Relaxed structures from a DFT study of interstitial H near the interface of amorphous HfO2 on amorphous InGaZnO4

They can include metastable forms and reference structures, such as a clean host or a free molecule. Learned potentials proposed many of the starting structures, and made any amorphous part.

A periodic cell (Ga20HHf40In20O160Zn20, charge -1), relaxed in HSE06:
261
Lattice="11 0 0 0 11 0 0 0 26.3517" pbc="T T T"
O 7.939 1.099 0.032
O 6.068 8.415 0.094
In 1.727 9.316 0.229
O 4.342 5.767 0.377
O 5.203 0.09 0.462
O 3.448 8.299 0.646
Ga 0.807 4.325 0.665
O 10.335 5.575 0.819
In 9.634 2.066 0.945
Zn 5.229 2.029 1.043
O 0.225 7.941 1.094
O 7.663 9.813 1.489
Zn 6.966 7.476 1.589
O 7.191 5.413 1.664
In 4.85 9.576 1.814
O 0.738 10.27 1.825
In 1.893 0.995 1.937
O 0.712 2.77 1.898
O 1.821 5.357 1.885
In 9.7 9.529 1.858
Zn 7.289 0.608 2.073
O 3.645 2.095 2.245
Ga 8.994 5.505 2.208
In 3.649 6.616 2.179
O 8.796 7.463 2.24
O 6.638 2.406 2.375
Ga 0.667 6.744 2.439
O 9.237 3.641 2.622
O 9.291 0.801 2.65
Zn 2.923 3.786 2.758
O 5.364 7.768 2.787
O 3.188 10.391 2.824
Zn 6.253 4.212 2.962
O 1.998 7.793 3.097
O 4.493 4.902 3.239
O 5.855 10.833 3.381
O 10.457 5.922 3.581
Ga 1.597 9.57 3.576
In 0.084 3.811 3.746
Zn 4.216 0.866 3.771
Zn 8.149 2.466 3.9
O 10.342 9.259 3.907
O 1.207 0.54 4.1
O 1.965 3.97 4.441
O 7.714 6.005 4.465
In 9.137 7.588 4.49
In 10.181 0.349 4.599
In 5.799 7.261 4.785
Ga 6.835 10.392 4.838
O 3.689 6.74 4.928
O 7.336 8.673 4.918
O 6.793 3.39 4.985
O 8.163 0.703 5.203
O 10.211 2.626 5.189
In 3.794 4.667 5.326
O 1.992 9.313 5.439
O 3.816 1.283 5.561
Ga 7.297 4.899 5.884
In 1.979 0.496 6.12
Ga 2.967 7.9 6.108
Zn 5.146 2.579 6.191
O 5.789 5.831 6.344
O 6.087 10.929 6.418
O 9.906 7.481 6.467
O 10.917 10.708 6.497
O 4.681 8.428 6.744
Zn 0.376 8.761 6.778
Ga 10.632 3.038 6.939
Ga 7.65 0.956 7.054
O 8.332 4.897 7.422
O 1.812 7.388 7.427
Ga 4.809 10.132 7.442
H 3.344 3.927 7.472
O 0.058 4.745 7.477
O 0.97 1.875 7.621
Ga 9.761 6.076 7.593
O 9.174 2.156 7.735
O 6.436 2.26 7.672
O 3.064 10.616 7.761
Zn 5.412 6.931 7.855
O 8.416 10.638 8.138
O 2.913 4.223 8.297
Zn 1.626 5.701 8.316
In 10.366 0.406 8.431
O 7.095 7.284 8.768
O 0.541 9.534 8.841
In 7.808 3.415 8.901
Zn 2.098 2.379 9.092
O 5.664 10.334 9.062
In 7.501 9.198 9.255
Ga 2.332 9.927 9.319
Zn 5.594 1.27 9.446
O 4.455 6.26 9.427
O 10.22 6.698 9.358
O 4.079 2.478 9.608
Ga 4.271 4.373 9.774
O 3.642 8.841 10.034
Ga 10.833 8.377 10.099
O 6.186 4.438 10.154
O 7.231 1.903 10.268
O 2.097 5.658 10.306
O 2.164 0.392 10.36
O 10.088 0.948 10.41
O 9.023 3.961 10.554
In 6.329 6.605 10.615
O 9.21 9.072 10.636
Ga 3.109 7.171 10.683
Ga 9.603 5.684 10.787
O 1.473 2.761 10.92
O 1.339 8.104 11.12
O 6.488 8.776 11.14
Ga 4.91 9.815 11.125
O 5.15 0.613 11.406
In 8.329 0.596 11.362
Zn 0.633 0.649 11.542
In 3.42 1.726 11.52
Ga 1.667 4.423 11.639
Zn 6.753 3.285 11.721
O 3.689 4.058 11.725
O 8.177 6.427 11.659
O 10.907 5.137 11.97
O 4.57 6.795 11.978
In 9.759 3.244 12.447
In 8.552 8.465 12.578
O 0.235 10.039 12.619
O 4.165 9.401 12.79
O 7.925 2.153 12.889
Ga 4.483 5.219 12.887
Ga 1.009 8.416 12.99
O 8.099 10.525 13.068
O 10.838 1.682 13.19
O 6.178 4.5 13.197
O 2.745 1.11 13.363
O 1.974 6.773 13.439
O 10.373 7.507 13.362
O 1.427 4.021 13.54
Zn 5.478 8.232 13.472
Zn 7.747 5.806 13.727
O 7.199 7.64 13.853
O 9.398 4.607 14.013
Zn 10.286 10.832 13.993
Hf 0.221 5.757 14.106
Zn 3.292 10.364 14.162
Hf 1.484 2.21 14.439
Hf 7.44 0.987 14.655
O 4.197 5.483 14.691
O 1.828 8.908 14.754
O 5.685 2.282 15.11
Hf 2.961 7.171 15.246
O 4.705 8.197 15.323
Hf 5.652 4.258 15.415
O 8.999 10.945 15.429
O 0.716 0.387 15.519
O 8.479 2.4 15.706
O 7.329 5.223 15.672
O 6.107 10.848 15.727
O 1.635 5.697 15.812
O 2.921 2.662 15.856
O 0.152 2.874 15.892
O 10.202 6.054 15.895
O 3.382 10.751 16.066
Hf 9.183 4.318 16.189
Hf 4.533 1.287 16.545
Hf 10.061 1.23 16.579
Hf 1.306 9.775 16.714
Hf 5.825 9.053 16.767
O 7.506 8.077 16.93
O 2.391 7.884 17.123
O 10.801 8.294 17.125
O 5.385 4.317 17.351
Hf 0.593 6.446 17.433
Hf 1.777 3.39 17.469
O 10.879 4.366 17.644
O 10.496 10.643 17.794
O 5.09 7.435 17.915
O 5.86 1.5 18.049
O 8.301 4.652 17.951
Hf 9.037 8.785 18.126
Hf 6.739 6.134 18.164
O 9.331 2.001 18.288
O 3.476 2.31 18.269
O 2.264 10.288 18.346
O 2.099 5.184 18.538
O 5.107 9.948 18.508
O 1.031 1.992 18.599
O 7.962 10.429 18.553
Hf 3.541 8.531 19.014
Hf 5.224 3.24 19.167
O 8.124 7.219 19.198
Hf 9.827 3.784 19.289
O 10.583 6.173 19.302
Hf 9.679 0.421 19.632
Hf 6.317 0.272 19.747
Hf 2.559 0.866 19.68
O 5.832 5.322 19.703
O 1.661 7.803 19.678
O 9.984 9.037 19.941
O 6.843 2.538 20.184
O 4.563 1.295 20.368
Hf 1.37 5.8 20.361
O 8.622 4.782 20.502
O 0.54 0.197 20.59
O 3.006 9.953 20.605
O 9.729 2.204 20.722
O 0.414 4.062 20.7
O 4.251 7.619 20.651
O 4.169 3.849 20.791
O 8.111 0.191 20.913
Hf 9.249 6.676 20.901
Hf 0.79 9.155 21.029
O 2.273 2.026 21.373
O 5.996 9.933 21.425
Hf 4.657 5.744 21.596
O 0.148 7.046 21.726
Hf 7.535 3.585 21.754
Hf 0.381 2.261 21.872
O 7.934 7.836 21.858
O 2.533 5.952 21.967
Hf 4.13 2.35 22.322
O 6.496 5.236 22.274
Hf 4.186 9.246 22.25
Hf 7.907 9.785 22.374
O 10.089 9.566 22.543
O 2.078 8.709 22.581
O 4.057 0.246 22.835
O 8.927 5.602 22.813
O 6.174 2.46 22.889
O 5.085 7.407 23.069
O 8.772 2.861 23.19
O 4.138 4.3 23.205
O 0.6 0.826 23.429
Hf 1.52 6.987 23.438
O 0.426 3.409 23.512
Hf 7.239 6.741 23.555
O 8.525 0.12 23.986
O 7.239 8.793 24.088
O 3.247 2.116 24.281
Hf 9.676 4.43 24.316
Hf 10.407 10.409 24.36
Hf 7.376 1.981 24.537
O 3.975 9.291 24.482
O 6.134 0.341 24.577
O 0.085 6.031 24.564
O 2.944 6.376 24.663
Hf 4.136 0.258 24.872
O 5.888 5.875 24.872
O 0.622 8.633 24.87
Hf 1.197 2.052 24.987
Hf 3.959 4.379 25.171
O 8.498 6.4 25.193
Hf 4.582 7.441 25.307
O 8.133 3.688 25.44
O 5.48 3.117 25.799
Hf 10.15 7.278 25.847
Hf 7.278 10.038 25.78
O 10.825 0.763 25.897
O 10.667 3.296 25.888
O 9.307 9.251 25.864
O 2.207 3.703 25.964
O 2.395 0.377 26.108
Zn 6.756 4.785 26.251

A periodic cell (Ga20HHf40In20O160Zn20, net moment 1 μB), relaxed in HSE06:
261
Lattice="11 0 0 0 11 0 0 0 26.3517" pbc="T T T"
O 7.899 1.094 0.054
O 6.059 8.433 0.11
In 1.71 9.338 0.242
O 4.364 5.76 0.418
O 5.192 0.104 0.469
Ga 0.844 4.363 0.684
O 3.432 8.314 0.657
In 9.575 2.139 0.907
O 10.367 5.627 0.855
Zn 5.236 2.043 0.995
O 0.174 7.991 1.12
O 7.668 9.812 1.513
Zn 6.965 7.515 1.604
O 7.185 5.446 1.681
In 4.836 9.596 1.819
In 1.878 1.044 1.911
O 1.832 5.409 1.922
In 9.697 9.55 1.885
O 0.734 10.308 1.852
O 0.752 2.852 1.954
Zn 7.278 0.622 2.061
O 3.641 2.153 2.175
Ga 9 5.533 2.199
In 3.633 6.651 2.176
O 8.767 7.468 2.336
O 6.606 2.437 2.37
Ga 0.639 6.783 2.454
O 9.226 3.686 2.613
O 9.257 0.896 2.672
Zn 2.912 3.804 2.772
O 5.351 7.785 2.789
O 3.198 10.457 2.836
Zn 6.198 4.235 2.901
O 1.97 7.846 3.098
O 4.476 4.911 3.366
O 5.851 10.876 3.387
O 10.452 5.939 3.618
Ga 1.616 9.628 3.574
Zn 4.234 0.967 3.702
Zn 8.15 2.477 3.844
In 0.077 3.85 3.766
O 10.302 9.309 3.946
O 1.214 0.607 4.099
O 1.98 4.009 4.481
In 9.102 7.608 4.531
In 10.19 0.389 4.611
O 7.615 6.029 4.595
In 5.785 7.244 4.778
Ga 6.832 10.408 4.838
O 3.675 6.887 4.901
O 6.758 3.294 5.021
O 7.288 8.685 4.987
O 8.169 0.686 5.241
O 10.183 2.655 5.183
O 3.745 1.724 5.401
In 3.632 4.871 5.369
O 2.023 9.418 5.439
Ga 7.202 4.822 5.921
In 2.034 0.62 6.078
Zn 5.438 2.169 6.075
Ga 2.992 8.022 6.129
O 5.96 0.078 6.333
O 5.541 5.575 6.305
O 9.902 7.512 6.484
O 10.979 10.799 6.539
O 4.748 8.421 6.75
Zn 0.374 8.804 6.762
Ga 10.637 3.05 6.929
Ga 7.741 0.964 7.086
H 2.53 3.572 7.201
O 3.027 4.396 7.329
O 0.022 4.772 7.441
O 8.266 4.901 7.435
O 1.841 7.433 7.412
O 1.155 2.081 7.49
Ga 4.874 10.111 7.466
Ga 9.713 6.089 7.594
O 6.494 2.239 7.713
O 3.127 10.675 7.695
O 9.231 2.139 7.783
Zn 5.454 6.852 7.788
Zn 1.677 5.646 8.146
O 8.425 10.557 8.062
In 10.335 0.33 8.471
O 7.093 7.258 8.732
O 0.565 9.498 8.838
In 7.82 3.433 8.955
O 5.721 10.377 9.049
Zn 1.982 2.153 9.191
Ga 2.357 9.934 9.227
O 4.437 6.252 9.318
O 10.227 6.651 9.349
In 7.529 9.168 9.277
Zn 5.522 1.363 9.419
O 3.918 2.648 9.481
Ga 4.215 4.443 9.852
O 3.63 8.847 9.984
O 2.274 5.396 10.126
Ga 10.872 8.304 10.081
O 6.143 4.458 10.212
O 2.135 0.401 10.277
O 7.176 1.936 10.296
O 10.071 0.911 10.422
O 9.046 3.935 10.598
In 6.341 6.601 10.613
Ga 3.11 7.119 10.569
O 9.254 9.011 10.622
Ga 9.626 5.663 10.804
O 1.426 2.697 10.987
O 1.373 7.908 11.091
O 6.47 8.762 11.116
Ga 4.899 9.813 11.084
O 5.046 0.644 11.279
In 8.272 0.589 11.363
Zn 0.62 0.591 11.561
In 3.382 1.77 11.55
Ga 1.671 4.38 11.646
O 8.196 6.415 11.659
Zn 6.749 3.301 11.77
O 3.671 4.007 11.822
O 10.975 5.155 11.949
O 4.526 6.743 11.887
In 9.781 3.199 12.475
In 8.618 8.436 12.584
O 0.292 9.96 12.6
O 4.224 9.421 12.778
O 7.913 2.128 12.908
Ga 4.477 5.24 12.917
Ga 1.06 8.336 12.982
O 8.135 10.493 13.075
O 10.828 1.611 13.21
O 6.176 4.519 13.22
O 2.721 1.054 13.356
O 10.414 7.469 13.38
O 2.02 6.716 13.459
Zn 5.541 8.298 13.495
O 1.394 3.962 13.557
Zn 7.768 5.794 13.737
O 7.231 7.633 13.842
O 9.425 4.582 14.007
Zn 10.297 10.761 13.979
Hf 0.252 5.713 14.13
Zn 3.295 10.324 14.168
Hf 1.481 2.154 14.464
Hf 7.459 0.962 14.677
O 4.22 5.479 14.723
O 1.858 8.868 14.754
O 5.693 2.265 15.12
Hf 2.99 7.149 15.278
O 4.726 8.195 15.322
Hf 5.676 4.24 15.427
O 9.016 10.912 15.437
O 0.717 0.346 15.526
O 8.488 2.373 15.726
O 7.358 5.198 15.674
O 6.115 10.828 15.734
O 1.654 5.667 15.834
O 2.922 2.63 15.859
O 0.155 2.842 15.91
O 10.217 6.024 15.904
O 3.386 10.728 16.07
Hf 9.196 4.292 16.207
Hf 4.538 1.266 16.548
Hf 10.067 1.198 16.594
Hf 1.319 9.747 16.725
Hf 5.839 9.039 16.785
O 7.518 8.061 16.944
O 2.404 7.866 17.141
O 10.811 8.273 17.135
O 5.406 4.317 17.363
Hf 0.599 6.423 17.447
Hf 1.784 3.374 17.477
O 10.887 4.347 17.659
O 10.503 10.62 17.819
O 5.096 7.421 17.922
O 8.314 4.641 17.969
O 5.863 1.487 18.052
Hf 9.049 8.773 18.141
Hf 6.751 6.122 18.181
O 9.348 1.992 18.304
O 3.485 2.302 18.271
O 2.272 10.273 18.354
O 5.113 9.936 18.521
O 1.045 1.974 18.61
O 2.107 5.168 18.553
O 7.971 10.417 18.566
Hf 3.549 8.519 19.024
Hf 5.226 3.229 19.168
O 8.133 7.209 19.212
Hf 9.831 3.785 19.31
O 10.593 6.154 19.32
Hf 9.68 0.418 19.647
Hf 2.565 0.856 19.683
O 5.848 5.31 19.724
O 1.672 7.791 19.692
Hf 6.32 0.265 19.754
O 9.992 9 19.966
O 6.847 2.524 20.179
O 4.565 1.289 20.373
Hf 1.38 5.787 20.373
O 8.641 4.787 20.541
O 0.538 0.19 20.607
O 3.005 9.942 20.615
O 9.722 2.202 20.749
O 0.429 4.047 20.712
O 4.263 7.613 20.665
O 4.176 3.845 20.799
O 8.112 0.188 20.923
Hf 9.261 6.694 20.919
Hf 0.803 9.144 21.038
O 2.278 2.018 21.375
O 5.994 9.937 21.44
Hf 4.669 5.738 21.603
Hf 7.521 3.577 21.747
O 0.164 7.046 21.743
Hf 0.389 2.251 21.873
O 7.925 7.846 21.867
O 2.544 5.946 21.982
Hf 4.127 2.346 22.324
O 6.508 5.235 22.294
Hf 4.191 9.242 22.255
Hf 7.906 9.796 22.391
O 2.084 8.704 22.598
O 10.078 9.575 22.568
O 4.043 0.244 22.842
O 6.161 2.451 22.886
O 8.948 5.652 22.851
O 5.09 7.407 23.087
O 8.72 2.907 23.231
O 4.144 4.303 23.212
O 0.607 0.835 23.449
Hf 1.536 6.981 23.445
O 0.406 3.409 23.518
Hf 7.246 6.752 23.561
O 8.512 0.137 24.008
O 7.24 8.795 24.106
O 3.251 2.124 24.293
Hf 9.686 4.438 24.329
Hf 10.396 10.435 24.371
O 3.974 9.288 24.493
O 6.121 0.343 24.582
Hf 7.325 2.014 24.567
O 0.096 6.039 24.583
O 2.958 6.369 24.688
Hf 4.124 0.256 24.87
O 5.89 5.875 24.886
O 0.62 8.651 24.887
Hf 1.2 2.078 24.996
Hf 3.987 4.388 25.174
O 8.493 6.394 25.238
Hf 4.586 7.45 25.314
O 8.206 3.655 25.547
O 5.543 3.112 25.746
Hf 10.154 7.302 25.84
Hf 7.277 10.048 25.784
O 10.804 0.814 25.916
O 10.713 3.345 25.915
O 9.301 9.267 25.873
O 2.239 3.719 25.986
O 2.379 0.387 26.115
Zn 6.824 4.832 26.239
